Relaxed structures from a DFT study of an adlayer of C2H5 on Al/Co-terminated CoAl(110)

They can include metastable forms and reference structures, such as a clean host or a free molecule. Learned potentials proposed many of the starting structures, and made any amorphous part.

A slab (Al32C8Co32H20), relaxed in rev-vdW-DF2 with the first 32 atoms held:
92
Lattice="9.8332 0 0 -3.2777 9.2708 0 0 0 25" pbc="T T F"
Al 0 0 6
Co 2.458 0 6
Al 4.917 0 6
Co 7.375 0 6
Co -0.819 2.318 6
Al 1.639 2.318 6
Co 4.097 2.318 6
Al 6.555 2.318 6
Al -1.639 4.635 6
Co 0.819 4.635 6
Al 3.278 4.635 6
Co 5.736 4.635 6
Co -2.458 6.953 6
Al 0 6.953 6
Co 2.458 6.953 6
Al 4.917 6.953 6
Co 0.819 1.159 8.007
Al 3.278 1.159 8.007
Co 5.736 1.159 8.007
Al 8.194 1.159 8.007
Al 0 3.477 8.007
Co 2.458 3.477 8.007
Al 4.917 3.477 8.007
Co 7.375 3.477 8.007
Co -0.819 5.794 8.007
Al 1.639 5.794 8.007
Co 4.097 5.794 8.007
Al 6.555 5.794 8.007
Al -1.639 8.112 8.007
Co 0.819 8.112 8.007
Al 3.278 8.112 8.007
Co 5.736 8.112 8.007
Co 2.461 0.011 10.004
Al 4.903 0.01 10.043
Co 7.377 0.011 10.004
Al 9.82 0.01 10.043
Al 1.63 2.324 10.002
Co 4.088 2.312 10.004
Al 6.547 2.324 10.002
Co 9.004 2.312 10.004
Co 0.822 4.647 10.004
Al 3.264 4.645 10.043
Co 5.739 4.647 10.004
Al 8.181 4.645 10.043
Co 2.449 6.947 10.004
Co 7.365 6.947 10.004
Al -0.008 6.959 10.002
Al 4.908 6.959 10.002
Co 0.803 1.29 12.008
Co 5.72 1.29 12.008
Co 2.329 3.448 12.008
Co 7.245 3.448 12.008
Al -0.128 3.567 11.997
Al 4.788 3.567 11.997
Co -0.836 5.926 12.008
Co 4.08 5.926 12.008
Co 0.69 8.084 12.008
Co 5.607 8.083 12.008
Al -1.767 8.203 11.997
Al 3.15 8.203 11.997
Al 3.293 1.148 12.098
Al 8.209 1.148 12.099
Al 1.654 5.784 12.099
Al 6.57 5.783 12.099
C 2.078 2.006 13.673
C 6.994 2.007 13.672
C 0.44 6.643 13.673
C 5.356 6.641 13.672
H 0.993 1.689 13.824
H 5.91 1.688 13.824
H 2.018 3.135 13.826
H 6.933 3.135 13.826
H -0.645 6.323 13.824
H 4.271 6.325 13.824
H 0.377 7.771 13.826
H 5.296 7.77 13.826
H 2.864 0.358 14.911
H 7.788 0.359 14.907
C 2.848 1.459 14.898
C 7.766 1.46 14.898
H 3.894 1.802 14.91
H 8.809 1.81 14.913
H 1.234 4.995 14.909
H 6.139 4.993 14.912
C 1.21 6.096 14.898
C 6.125 6.094 14.898
H 2.254 6.447 14.913
H 7.172 6.435 14.91
H 2.375 1.796 15.837
H 7.289 1.792 15.837
H 0.734 6.428 15.837
H 5.654 6.434 15.837

A slab (Al32C8Co32H20), relaxed in rev-vdW-DF2 with the first 32 atoms held:
92
Lattice="9.8332 0 0 -3.2777 9.2708 0 0 0 25" pbc="T T F"
Al 0 0 6
Co 2.458 0 6
Al 4.917 0 6
Co 7.375 0 6
Co -0.819 2.318 6
Al 1.639 2.318 6
Co 4.097 2.318 6
Al 6.555 2.318 6
Al -1.639 4.635 6
Co 0.819 4.635 6
Al 3.278 4.635 6
Co 5.736 4.635 6
Co -2.458 6.953 6
Al 0 6.953 6
Co 2.458 6.953 6
Al 4.917 6.953 6
Co 0.819 1.159 8.007
Al 3.278 1.159 8.007
Co 5.736 1.159 8.007
Al 8.194 1.159 8.007
Al 0 3.477 8.007
Co 2.458 3.477 8.007
Al 4.917 3.477 8.007
Co 7.375 3.477 8.007
Co -0.819 5.794 8.007
Al 1.639 5.794 8.007
Co 4.097 5.794 8.007
Al 6.555 5.794 8.007
Al -1.639 8.112 8.007
Co 0.819 8.112 8.007
Al 3.278 8.112 8.007
Co 5.736 8.112 8.007
Co 2.449 0.001 10.013
Al 4.917 0 10.038
Al 1.638 2.315 9.999
Co 4.108 2.314 9.991
Al 6.559 2.313 10.008
Co 9.016 2.303 10.009
Al -1.639 4.635 10.041
Co 0.823 4.638 9.997
Al 3.278 4.636 10.046
Co 5.733 4.633 9.997
Co -2.461 6.968 10.009
Al -0.004 6.958 10.008
Co 2.448 6.957 9.991
Al 4.918 6.956 9.999
Co 4.107 9.27 10.013
Al 0 0 10.055
Al 3.369 1.125 12.012
Co 0.855 1.251 12.027
Co 5.772 1.252 12.021
Co 2.342 3.331 12.037
Co 7.28 3.416 12.02
Al -0.088 3.535 12.017
Al 4.795 3.557 12.031
Al 1.761 5.714 12.031
Al 6.644 5.736 12.017
Co -0.724 5.855 12.02
Co 4.214 5.94 12.037
Co 0.784 8.019 12.021
Co 5.701 8.02 12.027
Al 3.186 8.146 12.011
Al 8.246 1.124 12.091
Al -1.69 8.147 12.091
H 1.125 1.362 13.723
C 7.015 2 13.684
C 1.984 2.174 13.719
C 4.572 7.096 13.72
C -0.459 7.271 13.684
H 5.431 7.909 13.723
H 6.953 3.13 13.836
H -0.398 6.141 13.836
H 5.936 1.683 13.858
H 0.62 7.588 13.859
H 2.834 1.567 14.119
H 3.722 7.703 14.12
H 0.671 3.651 14.705
H 5.886 5.62 14.704
H 8.882 1.76 14.841
H -2.327 7.514 14.84
H 7.795 0.366 14.946
C 7.824 1.463 14.888
C 1.597 3.088 14.904
C 4.96 6.182 14.904
C -1.268 7.808 14.888
H -1.237 8.905 14.947
H 2.39 3.827 15.088
H 4.168 5.442 15.088
H 7.41 1.855 15.834
H 1.451 2.505 15.833
H 5.106 6.765 15.833
H -0.856 7.414 15.834

A slab (Al32C8Co32H20), relaxed in rev-vdW-DF2 with the first 32 atoms held:
92
Lattice="9.8332 0 0 -3.2777 9.2708 0 0 0 25" pbc="T T F"
Al 0 0 6
Co 2.458 0 6
Al 4.917 0 6
Co 7.375 0 6
Co -0.819 2.318 6
Al 1.639 2.318 6
Co 4.097 2.318 6
Al 6.555 2.318 6
Al -1.639 4.635 6
Co 0.819 4.635 6
Al 3.278 4.635 6
Co 5.736 4.635 6
Co -2.458 6.953 6
Al 0 6.953 6
Co 2.458 6.953 6
Al 4.917 6.953 6
Co 0.819 1.159 8.007
Al 3.278 1.159 8.007
Co 5.736 1.159 8.007
Al 8.194 1.159 8.007
Al 0 3.477 8.007
Co 2.458 3.477 8.007
Al 4.917 3.477 8.007
Co 7.375 3.477 8.007
Co -0.819 5.794 8.007
Al 1.639 5.794 8.007
Co 4.097 5.794 8.007
Al 6.555 5.794 8.007
Al -1.639 8.112 8.007
Co 0.819 8.112 8.007
Al 3.278 8.112 8.007
Co 5.736 8.112 8.007
Co 2.45 0.003 10.003
Al 4.905 0.008 9.999
Co 7.369 0.007 10.004
Al 9.821 0.008 10.048
Al 1.627 2.326 9.999
Co 4.091 2.325 10.003
Al 6.543 2.326 10.048
Co 9.005 2.321 10.003
Co 0.814 4.642 10.003
Al 3.266 4.644 10.048
Co 5.728 4.638 10.003
Al 8.183 4.644 9.999
Al -0.012 6.962 10.048
Co 2.45 6.956 10.004
Al 4.905 6.961 9.999
Co 7.369 6.96 10.003
Al 3.196 1.217 12.027
Co 5.619 1.174 12.003
Co 0.766 1.264 12.003
Al -0.082 3.534 12.028
Co 2.341 3.492 12.003
Co 7.321 3.582 12.004
Co -0.937 5.81 12.003
Co 4.044 5.899 12.003
Al 6.473 5.852 12.027
Co 5.619 8.127 12.003
Co 0.766 8.217 12.003
Al 3.196 8.17 12.028
Al 8.146 1.193 12.059
Al 4.868 3.511 12.058
Al 1.591 5.828 12.058
Al -1.687 8.146 12.058
C 2.063 2.017 13.641
C -1.214 4.336 13.641
C 5.341 6.653 13.64
C 2.061 8.97 13.64
H 5.274 0.837 13.77
H 0.968 1.698 13.77
H 1.998 3.154 13.771
H 7.525 4.018 13.771
H -1.278 5.474 13.77
H 4.247 6.335 13.77
H 5.278 7.791 13.769
H 0.967 8.652 13.769
C 2.765 1.519 14.922
C -0.512 3.841 14.924
C 6.045 6.155 14.92
C 2.759 8.474 14.924
H 2.777 0.42 14.979
H 3.805 1.876 14.98
H -0.503 2.742 14.984
H 0.529 4.196 14.98
H 6.056 5.056 14.977
H 7.086 6.509 14.976
H 2.77 7.375 14.982
H 3.798 8.832 14.986
H 2.238 1.891 15.82
H -1.038 4.217 15.819
H 5.522 6.526 15.819
H 2.228 8.847 15.819

A slab (Al32C8Co32H20), relaxed in rev-vdW-DF2 with the first 32 atoms held:
92
Lattice="9.8332 0 0 -3.2777 9.2708 0 0 0 25" pbc="T T F"
Al 0 0 6
Co 2.458 0 6
Al 4.917 0 6
Co 7.375 0 6
Co -0.819 2.318 6
Al 1.639 2.318 6
Co 4.097 2.318 6
Al 6.555 2.318 6
Al -1.639 4.635 6
Co 0.819 4.635 6
Al 3.278 4.635 6
Co 5.736 4.635 6
Co -2.458 6.953 6
Al 0 6.953 6
Co 2.458 6.953 6
Al 4.917 6.953 6
Co 0.819 1.159 8.007
Al 3.278 1.159 8.007
Co 5.736 1.159 8.007
Al 8.194 1.159 8.007
Al 0 3.477 8.007
Co 2.458 3.477 8.007
Al 4.917 3.477 8.007
Co 7.375 3.477 8.007
Co -0.819 5.794 8.007
Al 1.639 5.794 8.007
Co 4.097 5.794 8.007
Al 6.555 5.794 8.007
Al -1.639 8.112 8.007
Co 0.819 8.112 8.007
Al 3.278 8.112 8.007
Co 5.736 8.112 8.007
Al 4.908 0.007 10.003
Co 7.367 0.006 9.992
Al 9.829 0.006 10.006
Co -0.813 2.323 10.013
Al 1.628 2.326 10.043
Co 4.098 2.332 9.991
Co 0.816 4.627 10.01
Al 3.272 4.637 10.006
Co 5.731 4.624 10.004
Al 8.191 4.636 10.003
Co -2.452 6.962 10.004
Al -0.012 6.957 10.046
Co 2.45 6.96 10
Al 4.909 6.958 10.039
Co -0.824 9.266 10.006
Al 6.545 2.325 10.051
Co 5.61 1.029 12.043
Co 0.722 1.117 12.018
Al 3.188 1.244 11.981
Al 8.061 1.237 12.018
Co 2.473 3.586 12.02
Co 7.376 3.6 12.013
Co 3.988 5.734 12.018
Co -0.936 5.755 12.009
Al 1.526 5.869 12.018
Al 6.44 5.872 11.998
Al 3.342 8.068 12.028
Co 0.862 8.206 12.032
Co 5.746 8.232 12.014
Al 4.957 3.439 12.091
Al 0.03 3.454 12.104
Al -1.611 8.089 12.088
C 4.751 0.235 13.75
C -1.192 4.323 13.681
C 3.728 4.344 13.687
H 0.908 8.466 13.729
C -2.834 8.945 13.678
H 0.419 0.806 13.832
H 2.672 3.936 13.842
H 7.559 4.013 13.845
H -1.24 5.451 13.834
H 5.909 8.661 13.84
H 3.584 5.446 13.892
H 3.949 0.87 14.191
H 3.236 8.519 14.643
H 4.969 2.787 14.7
C 5.77 0.023 14.893
H -0.398 2.663 14.9
C -0.406 3.765 14.891
C 4.597 3.811 14.854
H 0.643 4.099 14.889
H -2.125 7.263 14.91
C -2.075 8.363 14.894
H -1.011 8.643 14.899
H 5.479 4.455 14.992
H 6.328 0.949 15.097
H 4.023 3.82 15.797
H -0.863 4.103 15.838
H -2.519 8.73 15.837
H 1.988 8.984 15.828

A slab (Al32C10Co32H25), relaxed in rev-vdW-DF2 with the first 32 atoms held:
99
Lattice="9.8332 0 0 -3.2777 9.2708 0 0 0 25" pbc="T T F"
Al 0 0 6
Co 2.458 0 6
Al 4.917 0 6
Co 7.375 0 6
Co -0.819 2.318 6
Al 1.639 2.318 6
Co 4.097 2.318 6
Al 6.555 2.318 6
Al -1.639 4.635 6
Co 0.819 4.635 6
Al 3.278 4.635 6
Co 5.736 4.635 6
Co -2.458 6.953 6
Al 0 6.953 6
Co 2.458 6.953 6
Al 4.917 6.953 6
Co 0.819 1.159 8.007
Al 3.278 1.159 8.007
Co 5.736 1.159 8.007
Al 8.194 1.159 8.007
Al 0 3.477 8.007
Co 2.458 3.477 8.007
Al 4.917 3.477 8.007
Co 7.375 3.477 8.007
Co -0.819 5.794 8.007
Al 1.639 5.794 8.007
Co 4.097 5.794 8.007
Al 6.555 5.794 8.007
Al -1.639 8.112 8.007
Co 0.819 8.112 8.007
Al 3.278 8.112 8.007
Co 5.736 8.112 8.007
Al 4.916 0.009 10.03
Al 1.623 2.327 10.035
Co 4.084 2.329 9.981
Al 6.548 2.323 9.977
Co 9.009 2.317 9.998
Co 0.794 4.637 9.982
Co 5.731 4.642 9.991
Al 8.181 4.645 10.044
Al 3.26 4.651 9.986
Co -2.449 6.959 10.014
Co 2.465 6.976 10.012
Co -0.82 9.266 10.021
Co 4.087 9.254 10.029
Al 6.551 9.265 10.009
Al -0.016 6.973 10.057
Al 4.911 6.961 10.059
Co 5.662 1.297 11.93
Co 0.707 1.165 11.987
Al 3.207 1.246 12.018
Al 8.11 1.195 12.016
Al 4.829 3.531 12.015
Co 7.253 3.478 11.958
Co 2.398 3.605 11.986
Co 3.978 5.782 11.99
Al 6.499 5.822 12.041
Al 1.518 5.868 11.953
Co 0.83 8.248 12.042
Co 5.717 8.195 12.017
Al -0.042 3.491 12.056
Co -0.895 5.765 12.111
Al -1.619 8.109 12.109
Al 3.257 8.114 12.223
C 6.985 2.035 13.61
C 3.656 4.309 13.628
H 0.354 0.931 13.691
H 6.935 3.173 13.718
C -2.728 9.062 13.655
H 5.895 1.762 13.75
H 2.543 4.058 13.753
H 3.657 5.444 13.764
H 6.063 8.644 13.849
H 0.79 8.323 13.911
C 1.922 8.279 13.964
C -0.678 5.527 14.157
H 0.069 4.756 14.434
H -0.202 6.479 14.43
H 2.174 9.266 14.37
H 1.96 6.209 14.734
H 7.082 5.952 14.811
H 2.317 0.122 14.898
H 7.762 0.445 14.929
C 7.709 1.544 14.883
H 8.738 1.932 14.937
H 4.262 2.651 14.939
C 4.318 3.751 14.905
C -1.911 8.837 14.947
H 5.374 4.042 14.985
C 2.293 7.219 15.011
H 7.592 4.275 15.052
C 7.944 5.314 15.072
H -1.673 7.784 15.13
H 3.383 7.174 15.175
H 7.179 1.888 15.789
H 3.804 4.134 15.804
H -2.466 9.21 15.827
H 1.822 7.453 15.982
H -1.627 5.535 16.125

A slab (Al32C10Co32H25), relaxed in rev-vdW-DF2 with the first 32 atoms held:
99
Lattice="9.8332 0 0 -3.2777 9.2708 0 0 0 25" pbc="T T F"
Al 0 0 6
Co 2.458 0 6
Al 4.917 0 6
Co 7.375 0 6
Co -0.819 2.318 6
Al 1.639 2.318 6
Co 4.097 2.318 6
Al 6.555 2.318 6
Al -1.639 4.635 6
Co 0.819 4.635 6
Al 3.278 4.635 6
Co 5.736 4.635 6
Co -2.458 6.953 6
Al 0 6.953 6
Co 2.458 6.953 6
Al 4.917 6.953 6
Co 0.819 1.159 8.007
Al 3.278 1.159 8.007
Co 5.736 1.159 8.007
Al 8.194 1.159 8.007
Al 0 3.477 8.007
Co 2.458 3.477 8.007
Al 4.917 3.477 8.007
Co 7.375 3.477 8.007
Co -0.819 5.794 8.007
Al 1.639 5.794 8.007
Co 4.097 5.794 8.007
Al 6.555 5.794 8.007
Al -1.639 8.112 8.007
Co 0.819 8.112 8.007
Al 3.278 8.112 8.007
Co 5.736 8.112 8.007
Co 2.449 0.017 9.984
Co 7.358 0.001 10.006
Al 9.808 0.014 10.033
Co -0.812 2.32 10.004
Al 1.64 2.325 9.996
Co 4.112 2.31 9.992
Al -1.633 4.636 10.033
Co 0.827 4.641 10.005
Co 5.75 4.617 9.993
Co 2.454 6.942 9.999
Al 0.001 6.96 9.986
Al 4.907 6.953 10.003
Co 7.364 6.964 10.001
Al 6.559 2.318 10.066
Al 3.289 4.627 10.072
Al 1.632 9.26 10.052
Al 3.349 1.112 12.012
Al 8.191 1.158 12.044
Co 0.812 1.27 11.998
Co 2.357 3.315 12.038
Al 6.592 5.747 11.997
Co -0.764 5.895 11.975
Co 4.196 5.941 12.04
Co 0.687 7.973 12.023
Co 5.621 8.088 12.019
Al -1.73 8.213 11.969
Co 5.73 1.175 12.119
Al 4.88 3.507 12.063
Co 7.386 3.514 12.062
Al -0.086 3.56 12.065
Al 1.738 5.71 12.062
Al 3.144 8.147 12.05
H -0.863 6.176 13.643
H 1.078 1.401 13.715
C 2.071 2.033 13.679
C 5.363 6.606 13.68
C -0.445 7.282 13.652
H 5.581 7.751 13.759
H 2.803 1.249 14.008
C 8.202 3.271 13.982
H 6.36 6.188 13.975
H -1.365 7.827 14.006
H -0.528 3.348 14.144
C 5.62 1.243 14.165
H 8.018 2.224 14.274
H 4.582 1.044 14.482
H 5.821 2.28 14.47
H 7.582 0.41 14.768
H 1.34 3.8 14.807
H 1.32 6.62 14.776
H 3.469 6.591 14.814
H 2.978 8.523 14.788
C 2.002 2.933 14.935
C 4.51 6.27 14.922
C 0.441 7.267 14.915
C 6.506 0.304 14.984
H 7.899 5.209 14.977
H 3.006 3.328 15.149
H 6.492 4.13 15.056
C 7.591 4.156 15.074
H 4.493 5.181 15.071
H 0.802 8.277 15.152
H 1.664 2.363 15.82
H 4.926 6.734 15.835
H -0.12 6.893 15.791
H 6.375 0.474 16.072
H 7.911 3.816 16.077

A slab (Al32C10Co32H25), relaxed in rev-vdW-DF2 with the first 32 atoms held:
99
Lattice="9.8332 0 0 -3.2777 9.2708 0 0 0 25" pbc="T T F"
Al 0 0 6
Co 2.458 0 6
Al 4.917 0 6
Co 7.375 0 6
Co -0.819 2.318 6
Al 1.639 2.318 6
Co 4.097 2.318 6
Al 6.555 2.318 6
Al -1.639 4.635 6
Co 0.819 4.635 6
Al 3.278 4.635 6
Co 5.736 4.635 6
Co -2.458 6.953 6
Al 0 6.953 6
Co 2.458 6.953 6
Al 4.917 6.953 6
Co 0.819 1.159 8.007
Al 3.278 1.159 8.007
Co 5.736 1.159 8.007
Al 8.194 1.159 8.007
Al 0 3.477 8.007
Co 2.458 3.477 8.007
Al 4.917 3.477 8.007
Co 7.375 3.477 8.007
Co -0.819 5.794 8.007
Al 1.639 5.794 8.007
Co 4.097 5.794 8.007
Al 6.555 5.794 8.007
Al -1.639 8.112 8.007
Co 0.819 8.112 8.007
Al 3.278 8.112 8.007
Co 5.736 8.112 8.007
Co 2.449 0 9.991
Co 7.35 0.004 9.989
Al 9.813 0.012 9.993
Co -0.823 2.337 9.996
Co 4.104 2.311 9.996
Co 0.833 4.632 10.007
Al 3.282 4.628 10.019
Co 5.746 4.629 10.005
Co 2.448 6.948 9.997
Co -2.46 6.959 9.994
Al 0.001 6.952 9.994
Al 4.916 6.966 10.021
Al 1.625 9.266 10.047
Al 1.634 2.327 10.056
Al 6.538 2.334 10.063
Al -1.639 4.649 10.052
Co 4.079 5.828 11.917
Co 0.683 1.154 11.989
Al 3.219 1.178 12.013
Al 8.071 1.245 11.983
Co 2.502 3.555 12.048
Co -0.842 5.915 11.975
Co 0.709 8.096 11.983
Al -1.723 8.169 12.023
Co 5.688 8.223 11.996
Co 5.668 1.104 12.111
Al -0.002 3.504 12.076
Al 4.91 3.453 12.082
Co 7.387 3.579 12.099
Al 1.627 5.797 12.079
Al 6.52 5.852 12.062
Al 3.249 8.11 12.064
C 0.418 6.666 13.627
C -2.895 9.014 13.642
H 0.32 0.886 13.757
H -0.677 6.372 13.76
H 0.38 7.805 13.752
H 5.854 8.704 13.797
C 8.059 3.376 14.048
C 3.324 3.632 13.967
C 5.6 0.946 14.162
H 4.397 3.383 14.157
H -0.685 3.516 14.251
H 3.277 4.68 14.301
H 4.574 0.656 14.441
H 7.886 2.332 14.36
H 5.732 1.981 14.515
H 2.687 1.678 14.744
H 3.236 8.269 14.677
H 7.604 0.373 14.875
H 1.469 2.936 14.922
H 7.546 5.35 14.85
C 1.116 6.148 14.902
H 2.187 6.397 14.924
C -2.163 8.515 14.907
H -1.095 8.781 14.912
C 6.551 0.061 14.973
C 2.553 2.748 14.96
H 6.235 4.173 14.982
C 7.328 4.289 15.041
H 1.025 5.056 14.989
H -2.238 7.423 15.007
H 0.655 6.594 15.801
H -2.614 8.959 15.811
H 2.9 2.923 15.996
H 6.303 0.103 16.051
H 7.63 4.066 16.083

A slab (Al32C10Co32H25), relaxed in rev-vdW-DF2 with the first 32 atoms held:
99
Lattice="9.8332 0 0 -3.2777 9.2708 0 0 0 25" pbc="T T F"
Al 0 0 6
Co 2.458 0 6
Al 4.917 0 6
Co 7.375 0 6
Co -0.819 2.318 6
Al 1.639 2.318 6
Co 4.097 2.318 6
Al 6.555 2.318 6
Al -1.639 4.635 6
Co 0.819 4.635 6
Al 3.278 4.635 6
Co 5.736 4.635 6
Co -2.458 6.953 6
Al 0 6.953 6
Co 2.458 6.953 6
Al 4.917 6.953 6
Co 0.819 1.159 8.007
Al 3.278 1.159 8.007
Co 5.736 1.159 8.007
Al 8.194 1.159 8.007
Al 0 3.477 8.007
Co 2.458 3.477 8.007
Al 4.917 3.477 8.007
Co 7.375 3.477 8.007
Co -0.819 5.794 8.007
Al 1.639 5.794 8.007
Co 4.097 5.794 8.007
Al 6.555 5.794 8.007
Al -1.639 8.112 8.007
Co 0.819 8.112 8.007
Al 3.278 8.112 8.007
Co 5.736 8.112 8.007
Co 7.349 0.008 9.984
Al 9.82 0.015 9.991
Co -0.82 2.335 9.993
Al 1.63 2.314 10.016
Co 4.099 2.31 9.992
Al -1.641 4.648 10.043
Co 0.818 4.643 10.006
Al 3.283 4.635 10.037
Co 5.743 4.638 10.001
Co 2.461 6.934 10.008
Al 0.005 6.951 9.994
Co 7.369 6.961 9.993
Co -0.818 9.265 9.993
Al 6.536 2.338 10.06
Al 4.908 6.96 10.054
Al 1.627 9.268 10.055
Co 2.419 3.458 11.933
Co 0.719 1.166 11.992
Al 8.076 1.24 11.969
Co -0.857 5.92 11.965
Co 0.725 8.077 11.986
Al 3.243 8.12 12.04
Al -1.717 8.173 12.019
Co 5.699 8.249 11.982
Co 5.669 1.138 12.126
Al 3.233 1.157 12.053
Al -0.032 3.501 12.084
Al 4.914 3.49 12.051
Co 7.397 3.57 12.071
Al 1.65 5.768 12.109
Co 4.09 5.81 12.089
Al 6.522 5.841 12.054
C 0.393 6.6 13.622
C -2.899 9.032 13.643
H -0.731 6.351 13.68
H 0.317 0.898 13.769
H 0.383 7.735 13.773
H 5.852 8.714 13.802
C 8.238 3.255 13.975
H -0.484 3.28 14.135
C 4.421 5.731 14.119
C 5.53 1.119 14.174
H 8.01 2.212 14.275
H 5.464 5.963 14.405
H 4.465 1.117 14.47
H 5.92 2.096 14.489
H 3.858 6.6 14.496
H 4.63 3.605 14.64
H 2.964 4.161 14.615
H 2.6 8.298 14.735
H 7.33 0.038 14.83
C 3.988 4.471 14.873
H 7.903 5.231 14.859
C 0.943 6.02 14.942
C -2.135 8.536 14.891
H -1.087 8.874 14.894
C 6.238 0.037 14.989
H 0.875 4.921 14.953
H -2.142 7.439 14.968
H 6.564 4.104 15.099
C 7.657 4.178 15.051
H 1.993 6.285 15.113
H 0.362 6.398 15.802
H -2.609 8.929 15.807
H 4.041 4.612 15.971
H 6.068 0.176 16.074
H 8.05 3.916 16.051

A slab (Al32C12Co32H30), relaxed in rev-vdW-DF2 with the first 32 atoms held:
106
Lattice="9.8332 0 0 -3.2777 9.2708 0 0 0 25" pbc="T T F"
Al 0 0 6
Co 2.458 0 6
Al 4.917 0 6
Co 7.375 0 6
Co -0.819 2.318 6
Al 1.639 2.318 6
Co 4.097 2.318 6
Al 6.555 2.318 6
Al -1.639 4.635 6
Co 0.819 4.635 6
Al 3.278 4.635 6
Co 5.736 4.635 6
Co -2.458 6.953 6
Al 0 6.953 6
Co 2.458 6.953 6
Al 4.917 6.953 6
Co 0.819 1.159 8.007
Al 3.278 1.159 8.007
Co 5.736 1.159 8.007
Al 8.194 1.159 8.007
Al 0 3.477 8.007
Co 2.458 3.477 8.007
Al 4.917 3.477 8.007
Co 7.375 3.477 8.007
Co -0.819 5.794 8.007
Al 1.639 5.794 8.007
Co 4.097 5.794 8.007
Al 6.555 5.794 8.007
Al -1.639 8.112 8.007
Co 0.819 8.112 8.007
Al 3.278 8.112 8.007
Co 5.736 8.112 8.007
Co -0.811 2.331 9.995
Al 1.647 2.326 9.979
Co 4.105 2.331 9.995
Al 6.563 2.326 9.979
Co 0.8 4.633 10.015
Co 5.717 4.633 10.015
Co 2.459 6.942 10.001
Co 7.376 6.942 10.001
Al -3.256 9.257 10.014
Co -0.805 9.262 9.977
Al 1.661 9.257 10.014
Co 4.111 9.262 9.977
Al 3.273 4.632 10.068
Al 8.19 4.632 10.068
Al 0.012 6.942 10.075
Al 4.928 6.942 10.075
Co 0.971 1.157 11.914
Co 5.888 1.157 11.914
Al 3.412 1.087 11.978
Al 8.329 1.087 11.979
Co 2.459 3.346 11.982
Co 7.375 3.346 11.981
Al -1.578 8.089 12.015
Al 3.339 8.089 12.015
Al -0.022 3.465 12.121
Al 4.894 3.465 12.121
Co -0.82 5.764 12.135
Al 1.651 5.767 12.059
Co 4.097 5.763 12.135
Al 6.568 5.767 12.058
Co 0.922 8.145 12.054
Co 5.839 8.145 12.054
H 1.317 1.34 13.647
H 6.232 1.34 13.647
C 1.191 2.484 13.614
C 6.107 2.484 13.614
H 2.274 2.828 13.75
H 7.189 2.828 13.752
C 0.402 9.002 13.904
C 5.319 9.002 13.904
H 3.572 0.842 14.035
H 8.489 0.842 14.035
C -0.992 5.989 14.17
C 3.924 5.987 14.17
H -0.601 8.665 14.22
H 4.315 8.666 14.219
H -1.147 7.053 14.392
H 3.773 7.052 14.393
H 0.022 5.786 14.547
H 4.936 5.779 14.549
H 1.879 5.424 14.706
H 6.799 5.421 14.712
C 0.489 2.811 14.948
C 5.403 2.811 14.948
H -2.541 9.012 14.868
H 2.377 9.012 14.868
H -0.539 2.42 14.972
H 4.375 2.421 14.97
H 3.055 4.143 14.984
H 7.978 4.141 14.985
C 2.916 5.228 15.023
C 7.838 5.227 15.025
H 1.486 7.489 15.042
H 6.402 7.489 15.041
C 1.376 8.58 15.01
C 6.292 8.579 15.009
H 0.435 3.889 15.136
H 5.35 3.888 15.137
H 1.03 2.354 15.796
H 5.942 2.352 15.796
H 1.01 8.906 16.002
H 5.926 8.905 16.002
H -1.92 5.533 16.087
H 2.988 5.535 16.085

A slab (Al32C12Co32H30), relaxed in rev-vdW-DF2 with the first 32 atoms held:
106
Lattice="9.8332 0 0 -3.2777 9.2708 0 0 0 25" pbc="T T F"
Al 0 0 6
Co 2.458 0 6
Al 4.917 0 6
Co 7.375 0 6
Co -0.819 2.318 6
Al 1.639 2.318 6
Co 4.097 2.318 6
Al 6.555 2.318 6
Al -1.639 4.635 6
Co 0.819 4.635 6
Al 3.278 4.635 6
Co 5.736 4.635 6
Co -2.458 6.953 6
Al 0 6.953 6
Co 2.458 6.953 6
Al 4.917 6.953 6
Co 0.819 1.159 8.007
Al 3.278 1.159 8.007
Co 5.736 1.159 8.007
Al 8.194 1.159 8.007
Al 0 3.477 8.007
Co 2.458 3.477 8.007
Al 4.917 3.477 8.007
Co 7.375 3.477 8.007
Co -0.819 5.794 8.007
Al 1.639 5.794 8.007
Co 4.097 5.794 8.007
Al 6.555 5.794 8.007
Al -1.639 8.112 8.007
Co 0.819 8.112 8.007
Al 3.278 8.112 8.007
Co 5.736 8.112 8.007
Co 7.373 0.012 10.001
Al 1.658 2.307 9.974
Co 4.118 2.318 9.981
Co 9.011 2.313 9.993
Co 0.827 4.625 9.984
Al 8.187 4.635 9.986
Co 5.737 4.659 10.019
Al 0.006 6.937 10.031
Co 2.462 6.944 9.997
Co 7.36 6.954 10.026
Co -0.815 9.249 9.979
Al 1.659 9.25 10.049
Al -3.272 9.268 10.035
Al 6.559 2.321 10.051
Al 3.293 4.629 10.052
Al 4.926 6.962 10.086
Co 0.98 1.148 11.938
Co -0.764 5.655 11.938
Al 3.4 1.068 11.951
Co 2.506 3.338 11.97
Al 0.087 3.396 11.999
Co 7.485 3.491 11.97
Al 1.68 5.722 12.044
Al 3.285 8.093 12.016
Co 5.779 1.164 12.097
Al 8.225 1.155 12.061
Al 4.956 3.472 12.056
Co 4.108 5.767 12.115
Al 6.556 5.837 12.147
Co 0.812 7.99 12.055
Al -1.583 8.075 12.063
Co 5.824 8.204 12.075
C 1.247 2.539 13.616
C 7.822 4.964 13.602
H -0.874 5.2 13.614
H 1.338 1.404 13.72
H 7.838 3.801 13.654
H 2.327 2.869 13.776
C -0.07 8.161 13.944
C 5.306 9.045 13.936
H 8.299 0.857 14.03
C 5.424 1.265 14.133
C 3.985 6.05 14.144
H -1.156 7.92 14.085
H 4.353 8.575 14.235
H 4.347 1.431 14.333
H -0.038 9.212 14.284
H 5.001 6.349 14.431
H 3.375 6.944 14.359
H 5.605 0.229 14.454
H 0.604 6.249 14.79
H 0.705 0.007 14.946
H -0.547 2.596 14.889
C 0.476 2.997 14.872
H 5.942 3.262 14.857
H 3.998 3.99 14.928
H 0.4 4.092 14.941
H 7.253 2.095 15.037
H 2.415 4.771 14.955
C 7.439 5.357 15.044
C 0.643 7.325 15.013
C 6.16 2.209 15.078
C 3.49 4.954 15.082
H 1.703 7.601 15.097
C 6.269 8.833 15.108
H 6.364 5.28 15.248
H -2.085 6.39 15.246
H 6.41 7.765 15.302
H 0.982 2.648 15.788
H 7.958 4.715 15.779
H 9.131 0.005 16.033
H 0.187 7.481 16.009
H 5.854 2.026 16.126
H 3.646 5.245 16.14
